Relaxed structures: Hf3InN

One point defect at a time was put into Hf3InN: In vacancy; Hf vacancy (15-fold site); Hf vacancy (14-fold site). The perfect cell has 30 atoms. Its lattice was held, and the atoms relaxed.

A neutral In vacancy in Hf3InN (Cmcm), 30-atom cell, relaxed in r2SCAN:
{"group": "Amm2", "cell": {"a": 9.048, "b": 9.985, "c": 11.747}, "sites": [["Hf", "2a", 0, 0, 0.365], ["Hf", "2b", 0.5, 0, 0.294], ["Hf", "4c", 0.2175, 0, 0.7113], ["Hf", "4c", 0.2875, 0, 0.9546], ["Hf", "4d", 0, 0.1651, 0.8681], ["Hf", "4e", 0.5, 0.1642, 0.7952], ["Hf", "8f", 0.2145, 0.1697, 0.211], ["Hf", "8f", 0.2948, 0.1628, 0.4573], ["In", "2a", 0, 0, 0.0818], ["In", "4d", 0, 0.1668, 0.5779], ["In", "4e", 0.5, 0.167, 0.0873], ["N", "4c", 0.2523, 0, 0.3325], ["N", "8f", 0.2513, 0.1698, 0.8364]]}

A neutral In vacancy in Hf3InN (Cmcm), 30-atom cell, relaxed in PBEsol:
{"group": "Amm2", "cell": {"a": 8.992, "b": 9.91, "c": 11.681}, "sites": [["Hf", "2a", 0, 0, 0.3643], ["Hf", "2b", 0.5, 0, 0.2947], ["Hf", "4c", 0.2179, 0, 0.7117], ["Hf", "4c", 0.2876, 0, 0.9549], ["Hf", "4d", 0, 0.1656, 0.8673], ["Hf", "4e", 0.5, 0.1648, 0.7963], ["Hf", "8f", 0.2141, 0.1695, 0.2112], ["Hf", "8f", 0.2947, 0.1629, 0.457], ["In", "2a", 0, 0, 0.0813], ["In", "4d", 0, 0.1665, 0.5776], ["In", "4e", 0.5, 0.167, 0.0877], ["N", "4c", 0.2522, 0, 0.3325], ["N", "8f", 0.2514, 0.1694, 0.8362]]}

A neutral Hf vacancy (15-fold site) in Hf3InN (Cmcm), 30-atom cell, relaxed in r2SCAN:
{"group": "Amm2", "cell": {"a": 9.048, "b": 9.985, "c": 11.747}, "sites": [["Hf", "2a", 0, 0, 0.3729], ["Hf", "4c", 0.2123, 0, 0.7099], ["Hf", "4c", 0.284, 0, 0.9537], ["Hf", "4d", 0, 0.168, 0.8652], ["Hf", "4e", 0.5, 0.1577, 0.7979], ["Hf", "8f", 0.2158, 0.1618, 0.212], ["Hf", "8f", 0.2919, 0.1633, 0.4542], ["In", "2a", 0, 0, 0.0788], ["In", "2b", 0.5, 0, 0.5867], ["In", "4d", 0, 0.172, 0.5801], ["In", "4e", 0.5, 0.1592, 0.092], ["N", "4c", 0.2436, 0, 0.3354], ["N", "8f", 0.2525, 0.1698, 0.8321]]}

A neutral Hf vacancy (15-fold site) in Hf3InN (Cmcm), 30-atom cell, relaxed in PBEsol:
{"group": "Amm2", "cell": {"a": 8.992, "b": 9.91, "c": 11.681}, "sites": [["Hf", "2a", 0, 0, 0.372], ["Hf", "4c", 0.2119, 0, 0.7102], ["Hf", "4c", 0.2841, 0, 0.9537], ["Hf", "4d", 0, 0.1684, 0.8644], ["Hf", "4e", 0.5, 0.159, 0.7988], ["Hf", "8f", 0.2155, 0.1619, 0.2122], ["Hf", "8f", 0.292, 0.1633, 0.4541], ["In", "2a", 0, 0, 0.0787], ["In", "2b", 0.5, 0, 0.5875], ["In", "4d", 0, 0.1718, 0.5796], ["In", "4e", 0.5, 0.1594, 0.0921], ["N", "4c", 0.2449, 0, 0.3353], ["N", "8f", 0.2521, 0.1692, 0.8322]]}

A neutral Hf vacancy (14-fold site) in Hf3InN (Cmcm), 30-atom cell, relaxed in r2SCAN:
29
Lattice="4.9924 -5.8737 0 -4.9924 -5.8737 0 0 0 -9.048" pbc="T T T"
N 1.664 -5.875 -9.039
Hf -0.003 -7.297 -8.728
Hf 3.331 -7.297 -8.728
Hf -0.009 -11.392 -6.818
In 1.664 -8.891 -6.809
In -1.764 -8.782 -6.838
Hf -1.655 -5.519 -6.818
Hf 1.664 -5.49 -6.778
In 0.1 -2.909 -6.838
Hf -0.01 -7.327 -4.871
Hf 3.338 -7.327 -4.871
Hf -3.328 -7.302 -4.771
N -4.984 -5.874 -4.491
N -1.673 -5.874 -4.491
N 1.664 -5.89 -4.536
Hf -3.328 -4.433 -4.199
Hf 0.012 -4.443 -4.202
Hf 3.316 -4.443 -4.202
Hf 1.664 -6.27 -2.269
In 0.014 -8.788 -2.239
Hf -1.6 -6.29 -2.23
In -1.678 -2.914 -2.239
In 1.664 -2.864 -2.226
Hf -0.064 -0.416 -2.23
Hf -3.328 -4.593 -0.298
Hf 0.057 -4.403 -0.339
Hf 3.271 -4.403 -0.339
N -1.579 -5.799 -0.018
N 4.907 -5.799 -0.018

A neutral Hf vacancy (14-fold site) in Hf3InN (Cmcm), 30-atom cell, relaxed in PBEsol:
29
Lattice="4.9551 -5.8404 0 -4.9551 -5.8404 0 0 0 -8.9916" pbc="T T T"
N 1.652 -5.844 -8.983
Hf -0.003 -7.257 -8.675
Hf 3.307 -7.257 -8.675
Hf -0.009 -11.333 -6.778
In 1.652 -8.841 -6.764
In -1.747 -8.736 -6.792
Hf -1.643 -5.492 -6.778
In 0.095 -2.895 -6.792
Hf 1.652 -5.469 -6.736
Hf -0.011 -7.282 -4.839
Hf 3.314 -7.282 -4.839
Hf -3.303 -7.259 -4.743
N 1.652 -5.857 -4.504
N -4.953 -5.839 -4.468
N -1.654 -5.839 -4.468
Hf -3.303 -4.412 -4.176
Hf 0.011 -4.417 -4.175
Hf 3.292 -4.417 -4.175
Hf 1.652 -6.223 -2.254
In 0.016 -8.737 -2.228
Hf -1.599 -6.245 -2.214
In -1.667 -2.897 -2.228
In 1.652 -2.841 -2.209
Hf -0.052 -0.404 -2.214
Hf -3.303 -4.561 -0.297
Hf 0.058 -4.379 -0.338
Hf 3.245 -4.379 -0.338
N -1.572 -5.777 -0.013
N 4.876 -5.777 -0.013
